Relaxed structures: I4mm Pb2ZrTiO6(100) [perovskite (110)] on Cmcm Sr2Ta2O7(010)

1 cell of Pb2ZrTiO6(100) on 2 of Sr2Ta2O7(010), with [010] along [001]; the film is strained by +0.1% and −4.5% in the plane and +2.5% along its normal. The learned potential PET-MAD placed the film on the substrate, for up to three pairs of terminations. DFT then relaxed up to 6 Å on each side of the interface, with the rest of the substrate held and the rest of the film rigid, and the same atoms of each slab alone.

The strained slab of I4mm Pb2ZrTiO6(100) [perovskite (110)] alone (42 O, 14 Pb, 7 Ti and 7 Zr atoms), relaxed in r2SCAN+rVV10:
70
Lattice="0 5.6893 0 -7.9098 0 0 0 0 33.6" pbc="T T F"
O -1.786 3.157 7.032
O -5.778 5.326 7.008
O -3.694 1.342 7.893
O -7.833 1.377 7.962
Pb -7.82 4.398 8.018
Pb -3.82 4.405 7.952
Zr -5.783 1.27 8.102
Ti -1.83 1.765 8.117
O -1.808 5.556 9.222
O -5.601 3.009 9.403
O -1.846 2.678 9.703
O -5.715 0.156 9.758
Pb -3.93 1.75 10.915
O -7.665 4.153 10.859
Zr -1.839 4.465 10.909
Ti -5.78 4.389 10.964
Pb -7.841 1.727 11.066
O -3.842 4.195 11.055
O -5.771 2.757 12.216
O -1.708 2.798 12.413
O -1.71 0.02 12.49
O -5.74 5.524 12.506
O -7.78 1.337 13.861
O -3.689 1.323 13.855
Zr -5.794 1.58 13.862
Ti -1.834 1.602 13.862
Pb -3.939 4.575 13.869
Pb -0.046 4.584 13.865
O -1.715 0.015 15.223
O -1.715 2.8 15.304
O -5.662 5.643 15.325
O -5.665 2.865 15.401
Pb -7.894 1.73 16.78
Pb -4.001 1.74 16.776
O -7.644 4.168 16.766
O -3.825 4.182 16.773
Ti -5.789 4.447 16.773
Zr -1.839 4.425 16.773
O -5.67 2.859 18.135
O -1.708 2.798 18.236
O -5.67 5.644 18.216
O -1.71 0.02 18.313
O -7.78 1.337 19.684
O -3.689 1.323 19.677
Zr -5.794 1.58 19.685
Ti -1.834 1.602 19.685
Pb -3.939 4.575 19.692
Pb -0.046 4.584 19.688
O -1.715 0.015 21.046
O -1.715 2.8 21.127
O -5.662 5.643 21.148
O -5.665 2.865 21.224
Pb -7.704 1.75 22.512
Pb -3.95 1.754 22.547
O -7.631 4.204 22.565
O -3.817 4.2 22.625
Zr -1.795 4.407 22.606
Ti -5.758 4.503 22.67
O -1.697 0.346 23.84
O -5.744 2.806 23.85
O -5.736 5.662 24.094
O -1.718 3.152 24.352
Ti -1.774 1.275 25.395
Zr -5.747 1.8 25.538
O -3.664 1.606 25.587
Pb -7.837 4.338 25.589
Pb -3.708 4.347 25.557
O -7.798 1.633 25.696
O -1.791 5.535 26.498
O -5.677 3.402 26.606
